Relaxed surfaces of Zr2Si (I4/mcm)

Miller indices refer to the conventional cell with roughly a = 6.6 Å, c = 5.3 Å. A slab's termination, or an adsorbate's site, needn't be the most stable one. Unless it was free, the lattice is the bulk crystal's, which may come from another functional.

A (001) slab (10 Si and 20 Zr atoms), relaxed in r2SCAN:
30
Lattice="6.6285 0 0 0 6.6285 0 0 0 28.2447" pbc="T T F"
Si 0 0 7.7
Zr 2.244 1.069 8.883
Zr 5.56 2.244 8.883
Zr 1.069 4.384 8.883
Zr 4.384 5.56 8.883
Si 0 0 10.14
Si 3.314 3.314 10.107
Zr 4.367 1.049 11.439
Zr 1.049 2.262 11.439
Zr 5.579 4.367 11.439
Zr 2.262 5.579 11.439
Si 0 0 12.819
Si 3.314 3.314 12.795
Zr 2.286 1.037 14.122
Zr 5.591 2.286 14.122
Zr 1.037 4.343 14.122
Zr 4.343 5.591 14.122
Si 0 0 15.425
Si 3.314 3.314 15.45
Zr 4.367 1.049 16.806
Zr 1.049 2.262 16.806
Zr 5.579 4.367 16.806
Zr 2.262 5.579 16.806
Si 0 0 18.105
Si 3.314 3.314 18.138
Zr 2.244 1.069 19.362
Zr 5.56 2.244 19.362
Zr 1.069 4.384 19.362
Zr 4.384 5.56 19.362
Si 0 0 20.545

A (332) slab (16 Si and 32 Zr atoms), relaxed in r2SCAN:
48
Lattice="9.2261 0 0 0 9.3741 0 0 0 24.5673" pbc="T T F"
Si 8.02 4.77 7.599
Zr 6.385 7.031 7.564
Si 8.02 9.291 7.599
Zr 3.351 5.605 7.725
Zr 3.351 8.456 7.725
Zr 0.3 7.031 7.786
Si 5.744 0.022 8.866
Zr 1.096 0.775 8.939
Zr 4.058 2.344 8.875
Zr 7.311 2.344 8.863
Zr 1.096 3.912 8.939
Si 5.744 4.665 8.866
Zr 1.865 7.031 10.223
Si 3.428 0.008 10.295
Si 3.428 4.679 10.295
Zr 8.032 5.555 10.272
Zr 4.991 7.031 10.318
Zr 8.032 8.506 10.272
Zr 8.795 2.344 11.482
Zr 5.75 0.883 11.576
Zr 5.75 3.804 11.576
Si 1.139 4.695 11.629
Si 1.139 9.366 11.629
Zr 2.716 2.344 11.66
Si 8.087 0.008 12.938
Si 8.087 4.679 12.938
Zr 6.51 7.031 12.907
Zr 3.476 5.57 12.992
Zr 3.476 8.491 12.992
Zr 0.431 7.031 13.085
Zr 4.235 2.344 14.249
Zr 1.194 0.868 14.295
Zr 7.361 2.344 14.344
Zr 1.194 3.819 14.295
Si 5.798 4.695 14.272
Si 5.798 9.366 14.272
Zr 8.13 5.462 15.628
Zr 8.13 8.599 15.628
Si 3.482 4.709 15.701
Zr 1.915 7.031 15.704
Zr 5.169 7.031 15.692
Si 3.482 9.352 15.701
Zr 5.875 0.918 16.842
Zr 8.926 2.344 16.782
Zr 5.875 3.769 16.842
Si 1.206 0.083 16.969
Zr 2.841 2.344 17.003
Si 1.206 4.604 16.969

A (111) slab (24 Si and 48 Zr atoms), relaxed in r2SCAN:
72
Lattice="9.3741 0 0 0 14.1472 0 0 0 25.5313" pbc="T T F"
Zr 0.905 4.658 7.72
Zr 3.782 4.658 7.72
Zr 7.031 0.761 8.342
Zr 2.344 7.591 8.251
Si 4.698 2.145 8.382
Si 9.363 2.145 8.382
Si 0.081 9.099 8.379
Si 4.606 9.099 8.379
Zr 2.344 10.704 8.591
Zr 7.031 3.706 8.679
Zr 5.472 6.613 9.288
Zr 8.589 6.613 9.288
Zr 0.833 13.737 9.329
Zr 3.854 13.737 9.329
Zr 2.344 2.533 9.815
Zr 7.031 9.574 9.759
Si 4.698 11.107 9.99
Si 9.363 11.107 9.99
Si 4.701 4.081 10.215
Si 9.36 4.081 10.215
Zr 2.344 5.613 10.403
Zr 7.031 12.761 10.402
Zr 5.552 1.532 11.026
Zr 8.509 1.532 11.026
Zr 0.883 8.613 11.002
Zr 3.804 8.613 11.002
Zr 2.344 11.608 11.556
Zr 7.031 4.524 11.698
Si 0.008 6.06 11.913
Si 4.679 6.06 11.913
Si 0.006 13.162 11.9
Si 4.681 13.162 11.9
Zr 2.344 0.583 12.092
Zr 7.031 7.645 12.061
Zr 5.567 10.606 12.677
Zr 8.494 10.606 12.677
Zr 0.88 3.541 12.854
Zr 3.807 3.541 12.854
Zr 7.031 13.564 13.439
Zr 2.344 6.502 13.47
Si 4.693 0.985 13.631
Si 9.368 0.985 13.631
Si 4.695 8.088 13.619
Si 9.366 8.088 13.619
Zr 2.344 9.623 13.833
Zr 7.031 2.539 13.975
Zr 5.57 5.535 14.53
Zr 8.491 5.535 14.53
Zr 0.865 12.615 14.506
Zr 3.822 12.615 14.506
Zr 2.344 1.386 15.129
Zr 7.031 8.534 15.128
Si 0.014 10.067 15.316
Si 4.673 10.067 15.316
Si 0.011 3.04 15.541
Si 4.676 3.04 15.541
Zr 7.031 11.615 15.716
Zr 2.344 4.573 15.773
Zr 5.52 0.41 16.202
Zr 8.541 0.41 16.202
Zr 0.785 7.534 16.244
Zr 3.902 7.534 16.244
Zr 7.031 3.443 16.94
Zr 2.344 10.441 16.852
Si 0.011 12.003 17.15
Si 4.676 12.003 17.15
Si 4.769 5.048 17.152
Si 9.293 5.048 17.152
Zr 2.344 13.387 17.189
Zr 7.031 6.557 17.28
Zr 5.592 9.489 17.811
Zr 8.469 9.489 17.811

A (103) slab (12 Si and 24 Zr atoms), relaxed in r2SCAN:
36
Lattice="6.6285 0 0 -3.3142 10.2895 0 0 0 24.701" pbc="T T F"
Zr 2.239 5.367 7.697
Si 3.323 10.071 7.815
Zr -0.99 4.215 8.016
Zr 1.082 2.24 8.413
Si 0.027 6.688 8.542
Zr 4.412 1.08 8.698
Zr -1.084 9.202 9.182
Si 3.324 3.532 9.348
Zr 2.243 8.117 9.474
Zr 4.344 6.056 10.033
Si 0.013 0.337 10.187
Zr 1.075 4.857 10.403
Zr 5.576 2.85 10.885
Si 0.009 7.397 11.059
Zr 2.271 1.67 11.184
Zr 1.046 9.938 11.683
Si 3.331 4.222 11.92
Zr -2.27 8.758 12.026
Zr 2.27 6.779 12.675
Si -0.017 1.026 12.781
Zr -1.046 5.6 13.018
Zr 1.043 3.578 13.517
Si -0.009 8.141 13.642
Zr 4.367 2.399 13.816
Zr 2.24 0.391 14.298
Si 3.302 4.911 14.514
Zr 2.284 9.482 14.668
Zr -2.243 7.421 15.227
Si -0.01 1.717 15.353
Zr 1.084 6.336 15.519
Zr -1.098 4.168 16.002
Si -0.027 8.85 16.159
Zr 2.233 3.009 16.288
Zr 4.304 1.033 16.685
Si 3.306 5.467 16.886
Zr -2.239 10.171 17.004

A (321) slab (24 Si and 48 Zr atoms), relaxed in r2SCAN:
72
Lattice="5.3838 0 0 -2.2658 24.8937 0 0 0 25.9681" pbc="T T F"
Zr 0.68 3.101 7.803
Zr 3.37 1.174 8.338
Zr 3.287 4.303 8.276
Si 0.957 10.912 8.291
Si -0.193 23.501 8.278
Zr 2.318 13.311 8.36
Zr 3.591 10.656 9.026
Si -0.35 12.998 8.986
Zr 2.419 23.19 9.007
Si 0.691 0.666 9.071
Zr 2.356 19.88 9.314
Zr 3.564 7.282 9.437
Si 3.596 15.319 9.825
Zr -0.375 21.165 9.799
Zr 0.801 8.632 9.861
Zr -0.427 17.863 9.946
Zr 0.73 5.316 10.029
Si 4.709 2.861 10.116
Zr 0.902 14.95 10.575
Si 2.267 17.431 10.677
Zr 2.014 2.519 10.806
Si 3.424 4.945 10.951
Zr 0.987 11.562 10.988
Zr -0.202 24.066 11.016
Zr 3.546 12.949 11.399
Zr 4.641 0.479 11.531
Si 0.974 19.574 11.654
Zr 2.394 22.018 11.724
Si 2.124 7.069 11.784
Zr 3.552 9.511 11.761
Zr -1.718 19.239 12.394
Si -0.299 21.688 12.543
Zr -0.566 6.768 12.553
Si 0.853 9.223 12.593
Zr 3.676 15.888 12.57
Zr 4.847 3.406 12.846
Zr 0.877 17.215 13.122
Zr 2.048 4.733 13.398
Si -0.512 11.398 13.375
Zr 0.907 13.853 13.415
Si -1.626 23.826 13.425
Zr 2.059 1.382 13.574
Zr 2.173 11.11 14.207
Si 3.601 13.552 14.184
Zr 1.065 23.496 14.245
Si 4.751 1.046 14.314
Zr 1.084 20.142 14.437
Zr 2.179 7.672 14.569
Zr -0.646 9.059 14.981
Si 2.3 15.676 15.017
Zr -1.723 21.449 14.952
Zr 3.711 18.102 15.162
Si 3.457 3.19 15.291
Zr 4.822 5.67 15.393
Zr -0.389 15.305 15.939
Si 1.015 17.76 15.852
Zr 0.768 2.758 16.022
Si 2.128 5.302 16.143
Zr -0.46 11.989 16.107
Zr -1.55 24.35 16.169
Zr 2.16 13.339 16.531
Zr 3.369 0.741 16.654
Zr 2.134 9.965 16.942
Si -0.35 19.955 16.897
Si 0.691 7.623 16.983
Zr 1.039 22.325 16.961
Zr 3.407 7.31 17.608
Zr 2.355 19.447 17.63
Si -0.617 9.709 17.677
Zr 2.437 16.318 17.692
Si -1.732 22.014 17.69
Zr -0.339 17.519 18.165
